Relaxed structures: amorphous As30Si24Te26Se20

A learned potential made each cell by melting and quenching, and DFT then relaxed it at 0 K.

A cell of the glass, with its volume free (30 As, 20 Se, 24 Si and 26 Te atoms), relaxed in r2SCAN+rVV10:
100
Lattice="14.4508 0 0 0 14.4508 0 0 0 14.4508" pbc="T T T"
Si 5.596 2.93 0.079
Si 1.051 9.515 0.103
Se 12.175 0.371 0.466
Se 7.202 4.524 0.522
Te 4.776 7.455 0.849
Si 6.813 12.154 0.932
Se 5.345 13.905 0.92
As 8.974 13.14 1.376
Si 12.439 2.341 1.55
As 11.578 10.524 1.49
As 0.459 4.6 1.559
As 12.74 5.788 1.59
Te 3.759 2.87 1.801
As 7.939 8.977 1.808
As 13.672 11.718 2.002
As 0.132 9.41 2.263
Se 10.446 2.749 2.548
As 6.06 10.521 2.46
Se 14.315 2.558 2.819
Si 10.054 11.637 2.911
Te 1.977 5.953 3.13
Si 11.264 4.782 3.299
Se 9.643 6.405 3.392
Te 2.385 9.86 3.478
Te 7.399 2.013 3.584
Si 4.999 2.347 3.93
As 8.997 9.847 3.939
As 7.341 11.675 4.278
Si 13.312 11.942 4.356
As 6.246 5.535 4.502
Se 4.106 0.464 4.879
Te 11.044 12.898 4.859
Te 0.562 13.705 4.856
As 5.176 7.726 4.999
As 4.256 4.208 5.236
Te 0.324 6.517 5.255
Si 1.12 8.937 5.433
Se 11.568 4.471 5.543
Se 13.449 9.914 5.472
Si 9.765 5.939 5.658
Te 7.762 0.636 6.312
Se 7.74 5.098 6.405
As 7.028 8.508 6.433
Te 6.191 10.992 6.527
Si 5.299 0.952 6.761
As 3.709 7.066 6.96
Te 10.565 7.954 6.996
Si 0.057 0.066 7.175
Se 1.428 1.912 7.219
As 2.633 9.302 7.245
Te 4.836 3.279 7.629
Te 12.125 0.495 7.893
Si 5.594 7.837 8.254
Se 4.51 13.973 8.355
As 13.582 8.127 8.506
Te 12.696 10.638 8.471
Si 2.468 0.537 8.711
Se 9.886 3.945 8.698
Se 1.077 13.132 8.711
Te 9.318 11.556 8.949
Si 1.426 8.314 9.067
Te 8.366 0.188 9.173
As 9.178 8.069 9.254
Te 2.135 6.064 9.735
Te 6.342 5.733 9.803
Si 8.996 5.746 9.85
Te 5.362 9.77 9.854
Si 12.756 1.091 10.294
As 13.327 3.441 10.286
Te 6.673 2.155 10.541
Se 2.338 1.642 10.714
Si 10.947 3.405 10.702
Se 1.558 9.924 10.698
As 11.27 11.121 10.651
As 12.843 7.42 10.751
Si 10.841 8.791 10.933
Te 7.337 12.822 11.01
Se 10.773 1.253 11.473
As 13.797 13.84 11.6
As 4.315 8.195 11.693
As 1.864 13.947 11.747
As 5.5 0.339 11.949
Si 0.023 8.741 11.905
As 6.591 7.214 12.008
Te 9.763 5.049 12.165
Te 14.154 3.392 12.835
Se 4.408 4.045 12.876
Se 9.972 8.287 13.091
Se 13.751 10.386 13.32
As 6.787 10.899 13.316
Si 13.895 0.787 13.471
Te 1.285 7.227 13.502
Si 5.742 5.737 13.686
Si 4.882 9.421 13.672
As 6.749 0.883 13.974
Si 8.839 10.011 14.191
As 10.354 11.848 14.169
Te 1.736 0.249 14.279
Te 3.073 11.067 14.324
As 12.038 4.022 14.395

A cell of the glass, with its volume free (30 As, 20 Se, 24 Si and 26 Te atoms), relaxed in r2SCAN+rVV10:
100
Lattice="14.5007 0 0 0 14.5007 0 0 0 14.5007" pbc="T T T"
Te 4.341 1.086 0.112
Si 4.718 10.9 0.144
Te 12.062 0.134 0.376
Si 2.616 2.91 0.37
Te 9.555 1.254 0.539
Te 10.05 11.885 0.961
As 2.615 13.878 1.074
As 14.093 11.717 1.208
Se 3.163 4.892 1.424
Te 10.275 5.451 1.828
Te 0.706 2.168 1.855
Si 9.837 3.018 2.312
Se 6.614 6.726 2.316
Se 4.357 10.832 2.414
Se 14.333 6.151 2.608
Si 1.341 4.436 2.749
As 13.954 9.678 2.652
As 8.668 10.353 2.66
Si 3.954 13.025 2.903
Se 7.682 3.14 3.124
Te 6.074 14.335 3.11
Si 8.2 5.366 3.282
As 10.193 8.594 3.6
Te 11.762 2.83 3.887
As 6.243 8.443 3.951
As 12.488 11.271 3.961
As 1.389 9.767 4.257
Se 8.95 12.115 4.288
Te 11.649 0.089 4.395
As 0.73 13.707 4.616
Si 14.493 6.208 4.911
Si 8.35 8.007 5.015
As 2.988 12.801 5.146
Si 0.021 11.491 5.162
Te 1.657 4.33 5.251
Se 8.495 5.78 5.504
As 11.213 9.85 5.466
Si 5.973 13.956 5.602
Te 4.838 7.211 5.821
As 0.648 8.207 5.998
Se 3.921 0.3 6.196
Te 12.353 5.912 6.185
As 8.02 0.507 6.309
Si 8.047 11.39 6.256
Se 5.792 11.786 6.403
Si 12.284 0.049 6.846
As 12.76 8.425 6.824
As 8.476 9.178 7.074
As 0.136 13.958 7.065
Te 5.255 3.333 7.186
As 14.207 11.541 7.539
Se 12.102 2.248 7.574
Si 8.747 13.15 7.659
Te 6.039 8.59 7.913
Si 7.095 1.816 8.048
Se 11.044 13.081 8.132
Te 2.119 10.785 8.273
Te 8.982 3.33 8.699
As 7.307 5.207 9.432
As 4.011 3.371 9.536
Te 3.486 5.993 9.472
As 10.302 7.29 9.535
As 6.018 0.47 9.725
Si 12.755 2.244 9.777
Te 0.066 7.801 9.768
Si 7.587 13.131 9.783
Te 0.492 1.153 9.894
As 0.662 5.262 10.041
Se 12.559 4.593 10.149
As 9.572 9.618 10.144
Se 6.285 11.302 10.377
Te 2.372 12.436 10.432
Se 11.907 10.197 10.518
Si 12.234 7.953 10.753
Si 5.964 3.863 10.896
Si 8.79 6.162 11.032
Se 11.399 1.308 11.34
Se 9.014 13.116 11.596
Te 6.992 1.73 11.787
Te 14.476 11.952 11.79
Si 3.194 6.288 12.025
Si 11.724 4.948 12.341
Te 7.196 7.696 12.316
Si 7.586 11.419 12.295
Se 9.549 4.436 12.369
As 3.196 8.662 12.426
As 0.655 1.126 12.52
As 2.164 3.102 12.539
As 1.045 5.303 12.512
As 9.034 9.53 12.584
Se 12.191 7.111 12.901
Te 5.152 4.987 13.034
Si 12.873 1.699 13.057
As 3.056 12.318 13.727
Si 1.051 11.051 13.926
Se 12.767 3.805 13.998
Te 1.016 8.571 14.036
As 4.859 8.642 14.157
Se 6.614 12.217 14.222
Te 12.157 10.436 14.475

A cell of the glass, with its volume free (30 As, 20 Se, 24 Si and 26 Te atoms), relaxed in r2SCAN+rVV10:
100
Lattice="14.5669 0 0 0 14.5669 0 0 0 14.5669" pbc="T T T"
Se 9.561 4.551 0.123
As 13.483 5.346 0.619
Si 6.263 7.708 1.15
As 1.379 2.92 1.164
Si 0.964 11.279 1.158
Te 3.977 2.676 1.33
As 12.907 3.022 1.276
As 9.716 1.109 1.396
Si 8.983 6.385 1.377
Te 2.357 13.387 1.363
Se 1.878 9.238 1.638
Si 10.592 3.31 1.724
Te 12.019 14.409 1.675
Te 6.792 5.645 2.431
Se 13.644 11.32 2.459
Te 5.912 9.634 2.752
Se 7.021 2.353 2.914
Te 10.791 7.15 2.854
As 13.898 6.255 2.962
Te 1.94 5.811 3.31
Se 9.522 11.91 3.257
Si 12.991 4.056 3.462
Si 8.803 1.046 3.629
As 3.395 1.804 3.744
Te 5.642 13.206 3.863
As 10.597 4.293 3.951
Si 14.233 12.606 4.306
Si 8.103 13.438 4.284
Se 1.599 13.591 4.344
Si 5.448 2.657 4.598
Si 2.002 3.631 4.582
Se 12.371 14.012 4.688
As 6.454 8.168 4.889
As 3.196 10.126 4.959
Se 10.182 1.984 5.127
Si 10.848 12.309 5.089
Te 14.281 2.765 5.208
As 4.967 4.906 5.503
As 12.011 10.29 5.712
As 7.743 10.087 5.856
As 4.386 12.101 5.97
Si 14.055 11.4 6.257
Se 6.2 1.637 6.524
As 4.575 8.665 6.467
Se 2.968 4.096 6.612
Se 0.93 7.885 6.596
Si 1.45 10.128 6.626
Te 9.041 13.241 6.646
Te 11.932 6.204 6.738
Te 8.393 5.189 6.97
Si 6.283 3.862 7.172
Se 2.6 0.155 7.359
As 5.859 10.628 7.366
Te 9.043 8.76 7.839
As 11.822 3.848 7.948
Si 11.229 10.156 7.902
Si 13.751 7.411 8.019
Se 13.87 12.908 8.021
Si 1.544 13.045 8.535
Se 2.369 10.905 8.604
As 8.775 1.72 8.678
Si 9.589 3.949 8.843
As 10.562 12.127 9.05
As 12.991 9.302 9.255
Se 5.625 4.073 9.353
Si 3.155 0.832 9.485
Te 0.302 5.923 9.695
As 8.515 10.841 9.679
Si 13.059 4.199 9.962
Se 5.368 0.397 10.114
Te 10.98 1.116 10.137
Te 14.422 2.038 10.053
Si 6.814 2.222 10.064
As 2.338 2.993 10.064
Te 11.132 7.887 10.495
Se 1.975 13.784 10.645
Se 8.073 13.34 10.995
As 9.358 4.857 11.11
As 11.557 11.695 11.327
As 9.826 9.897 11.681
As 11.666 4.257 11.975
Te 5.885 10.46 12.169
Te 7.756 3.008 12.276
Si 9.99 13.212 12.332
Te 1.37 8.902 12.378
Te 3.116 2.332 12.516
As 10.491 0.917 12.75
Si 7.125 12.498 12.938
Te 12.314 6.623 13.011
Te 0.268 11.299 13.249
As 0.673 2.6 13.391
Te 12.838 14.49 13.466
As 3.481 12.822 13.561
Si 3.044 9.038 14.234
Se 9.063 12.165 14.158
Te 5.742 14.136 14.227
As 1.161 4.883 14.293
Te 4.344 6.91 14.26
As 4.611 10.806 14.429
Se 8.196 7.967 14.477

A cell of the glass, with its volume free (30 As, 20 Se, 24 Si and 26 Te atoms), relaxed in r2SCAN+rVV10:
100
Lattice="14.6869 0 0 0 14.6869 0 0 0 14.6869" pbc="T T T"
As 13.089 7.442 0.005
As 14.551 9.439 0.357
Si 10.421 9.874 0.358
As 1.139 4.718 0.571
Si 9.984 12.276 0.619
As 13.71 3.421 0.879
Si 7.312 10.384 0.877
Si 8.782 2.87 0.956
Se 5.117 9.747 1.047
Te 4.714 13.714 1.252
Si 0.121 1.427 1.474
Si 14.664 6.556 1.536
Se 1.557 8.217 1.628
Te 0.934 12.547 1.558
Si 11.879 8.57 1.716
Te 6.547 2.535 2.005
Si 11.203 0.646 2.078
Se 13.27 10.261 2.334
Se 9.993 13.43 2.632
Se 10.322 2.698 2.651
Se 6.841 6.658 2.813
Si 2.719 13.861 2.758
Te 2.215 1.696 2.879
Si 6.062 8.817 2.912
Se 7.864 10.234 3.115
Te 13.354 0.485 3.328
As 13.573 5.655 3.484
As 11.37 6.966 3.455
Se 3.852 4.862 4.005
Si 5.372 6.479 4.546
Se 4.483 8.607 4.531
As 4.968 1.133 5.007
Te 2.751 12.68 4.966
As 0.356 6.836 5.069
Te 11.647 8.814 5.305
As 5.179 13.432 5.618
Te 8.403 12.347 6.012
Si 3.254 4.219 6.125
As 2.945 1.824 6.289
Te 7.009 1.928 6.378
Se 14.355 3.12 6.381
Se 6.51 5.938 6.435
Si 1.023 4.974 6.452
Si 13.266 7.349 6.547
As 10.897 12.079 6.731
Te 14.215 11.056 6.842
Te 11.621 14.6 7
Te 11.647 5.636 7.398
As 4.734 5.113 7.844
Te 6.726 9.383 7.897
Si 7.122 11.877 8.138
Si 5.638 2.906 8.241
Te 4.969 13.187 8.221
Te 14.58 8.567 8.339
As 13.329 3.923 8.448
Se 3.659 1.81 8.573
Te 4.096 9.124 8.626
Te 0.15 0.063 8.805
Te 0.698 5.615 8.927
Si 14.295 12.217 9.025
Si 10.583 11.598 9.094
Se 10.506 9.285 9.185
Si 12.221 14.678 9.464
Te 8.554 12.748 10.047
Se 1.462 11.42 10.108
Te 7.162 2.438 10.197
As 12.359 12.488 10.392
Se 11.292 1.598 10.577
As 1.686 0.039 11.012
Si 4.621 9.355 11.102
Te 10.83 6.315 11.3
Te 1.143 2.569 11.437
As 7.158 4.795 11.364
Si 10.08 8.737 11.407
Se 6.476 8.023 11.467
Te 4.877 11.776 11.838
As 3.697 2.936 11.88
As 3.553 5.444 12.24
Te 0.882 7.961 12.194
As 9.406 4.395 12.346
As 8.05 9.666 12.255
As 0.68 11.483 12.392
As 14.629 13.88 12.571
Te 11.727 10.041 12.845
As 1.151 5.421 12.863
As 3.225 8.751 12.952
Te 12.772 2.351 13.258
As 2.901 11.207 13.512
Si 6.507 4.361 13.659
Se 11.395 13.259 13.742
As 3.307 0.017 13.948
Se 9.03 1.267 13.983
As 5.969 2.069 14.181
As 3.561 2.464 14.309
Se 4.745 5.678 14.346
Si 11.201 0.752 14.443
As 8.468 8.654 14.478
As 8.587 5.036 14.628
Se 7.767 12.409 14.605
Si 1.016 14.478 14.633

A cell of the glass, with its volume free (30 As, 20 Se, 24 Si and 26 Te atoms), relaxed in r2SCAN+rVV10:
100
Lattice="14.4619 0 0 0 14.4619 0 0 0 14.4619" pbc="T T T"
As 2.638 7.179 0.161
Si 10.158 7.414 0.206
Se 6.816 3.088 0.29
As 10.283 11.236 0.401
Se 12.775 14.195 0.443
As 7.179 13.774 0.502
Se 6.527 6.875 0.804
Se 12.275 7.498 1.124
As 8.057 10.596 1.291
Se 12.773 3.737 1.399
Te 2.169 0.145 1.451
Si 7.783 1.418 1.537
Se 10.071 1.697 1.637
As 0.669 3.993 1.646
Si 6.696 4.808 1.826
Si 8.549 7.126 1.835
Se 4.611 11.519 2.196
Te 0.959 10.564 2.281
As 8.156 12.733 2.554
Si 2.565 12.453 2.731
Se 8.68 5.155 2.996
Te 4.632 4.447 3.204
Te 0.909 6.234 3.173
Te 8.994 9.155 3.275
Si 6.061 12.441 3.675
Te 12.772 13.499 3.843
Te 7.579 1.321 4.096
Te 2.421 8.953 4.153
Te 12.96 6.866 4.306
Te 0.773 1.508 4.494
As 5.307 0.011 4.717
As 2.284 13.321 4.98
Te 11.332 11.476 5.215
As 6.186 4.649 5.291
As 6.466 7.147 5.384
As 0.204 12.02 5.392
As 11.587 0.553 5.73
Te 6.679 11.032 5.686
Te 10.829 3.92 6.122
Te 2.715 10.855 6.208
Si 13.827 0.915 6.461
Te 4.129 7.543 6.591
As 10.01 7.63 6.584
As 2.216 4.02 6.729
Si 6.006 13.239 6.735
Si 4.393 4.97 6.807
Te 13.759 6.793 6.962
As 11.706 13.037 7.297
Se 5.419 1.968 7.422
Si 7.81 6.952 7.395
As 2.994 1.737 7.458
Si 11.439 5.967 7.497
As 14.214 13.24 7.469
Te 7.976 14.142 8.089
Se 7.82 4.818 8.243
Se 4.224 13.085 8.228
Te 10.941 2.241 8.304
Si 10.618 9.047 8.377
Se 9.131 10.795 8.364
Te 13.706 2.51 8.48
Te 12.919 10.052 8.606
Si 5.565 4.971 8.815
As 6.972 8.418 9.084
Te 2.031 4.633 9.344
Si 5.283 2.817 9.624
As 4.986 7.071 9.719
As 5.338 11.483 9.719
Se 11.371 5.676 9.779
As 2.974 2.224 9.945
Si 10.581 7.784 10.317
As 6.644 13.85 10.367
Si 9.539 11.205 10.58
Te 1.38 11.938 10.559
As 11.978 11.033 10.879
As 8.322 7.569 10.989
Te 1.91 7.747 10.994
Te 7.133 2.239 11.133
As 9.029 13.507 11.08
Se 12.161 14.334 11.234
Si 3.746 11.885 11.433
Se 5.586 6.405 11.996
As 11.996 8.833 11.975
As 8.186 9.806 12.009
Te 11.183 2.052 12.188
Se 4.128 13.99 12.372
Si 3.396 6.373 12.531
Se 0.863 1.429 12.674
Se 13.883 5.556 12.754
Si 13.794 14.225 12.839
Se 2.851 4.162 12.915
As 0.622 12.237 13.055
As 1.58 9.017 13.299
Si 10.099 9.371 13.322
Te 3.944 10.239 13.353
Si 2.112 14.09 13.449
Se 10.313 5.438 13.468
As 9.267 13.275 13.635
Si 1.233 5.267 14.13
Si 10.801 0.624 14.232
Si 12.39 5.482 14.446

A cell of the glass, with its volume free (30 As, 20 Se, 24 Si and 26 Te atoms), relaxed in r2SCAN+rVV10:
100
Lattice="14.5843 0 0 0 14.5843 0 0 0 14.5843" pbc="T T T"
Te 6.485 7.924 0.049
Se 1.303 1.271 0.092
Se 8.879 3.887 0.075
Te 3.331 5.893 0.235
As 13.077 13.157 0.272
Si 0.924 8.644 0.651
Te 4.898 11.697 0.65
Si 4.445 9.201 0.812
Se 12.798 3.473 0.952
Si 10.841 4.656 1.021
Si 12.697 8.113 0.96
Si 8.183 9.498 0.987
As 8.251 13.411 1.194
Se 14.489 6.869 1.704
As 11.721 0.042 1.75
Si 7.123 11.421 1.778
As 11.411 9.745 2.205
Si 8.189 4.061 2.268
Te 1.503 10.382 2.386
As 10.228 12.814 2.557
Te 3.2 3.166 2.661
Se 6.51 5.532 2.728
As 9.423 8.318 2.659
Se 7.239 2.13 2.977
Se 10.184 4.67 3.222
Te 3.566 8.726 3.157
Si 5.543 3.622 3.55
Te 14.491 2.286 3.7
Se 7.042 11.265 4.094
Te 13.184 12.412 4.304
As 12.616 9.803 4.374
Si 8.518 9.535 4.521
Te 2.177 13.34 4.48
As 9.374 13.91 4.595
As 4.417 0.189 4.718
Te 11.376 1.106 4.998
Si 3.232 2.219 5.008
Se 1.88 5.914 5.046
Te 12.902 4.672 5.685
Se 7.384 8.037 5.88
As 1.084 2.017 5.988
Te 5.09 3.62 6.02
Te 10.533 10.124 6.011
As 11.177 13.055 6.013
Si 0.761 4.36 6.317
Se 3.644 10.509 6.684
Si 2.858 12.653 6.775
As 8.443 3.391 6.939
As 14.199 8.206 7.03
As 1.912 7.222 7.11
Si 10.177 1.748 7.18
Te 4.588 14.369 7.334
As 12.495 6.493 7.561
Se 7.162 11.368 7.864
Si 7.493 9.087 7.971
Se 1.05 12.753 8.229
Te 9.286 14.294 8.273
As 9.858 4.814 8.481
As 1.435 5.217 8.463
Si 5.057 10.667 8.466
As 11.587 2.984 8.645
Te 7.324 1.996 8.867
As 9.61 8.317 8.903
Te 12.737 11.094 8.999
Se 5.567 8.524 9.105
Te 6.267 4.87 9.159
Si 14.151 8.971 9.276
As 0.139 2.22 9.403
Si 13.851 5.698 9.37
As 13.156 0.315 9.742
Si 2.042 11.705 10.014
Se 4.322 12.115 10.13
Te 1.92 9.223 10.164
Te 10.366 10.484 10.215
As 11.08 1.501 10.565
As 8.509 4.747 10.602
As 1.89 1.182 10.825
Te 3.989 5.092 10.793
Se 13.404 7.443 10.817
Si 13.868 3.868 10.883
Te 8.824 7.277 11.181
Si 0.095 14.421 11.55
Te 5.143 1.351 11.563
As 11.76 3.476 11.894
Se 0.896 12.278 11.915
Te 7.822 12.999 11.921
Se 0.875 4.5 12.488
Te 7.638 1.053 12.768
Si 1.969 2.485 12.829
As 11.288 13.355 13.08
As 5.092 4.806 13.155
Si 13.992 0.47 13.699
Si 12.339 2.138 13.722
As 4.227 2.535 13.691
As 2.861 8.274 13.83
Se 9.588 10.101 13.849
Si 9.268 12.376 13.886
Se 13.756 9.493 14.027
Te 11.037 6.75 14.232
As 10.453 0.801 14.275
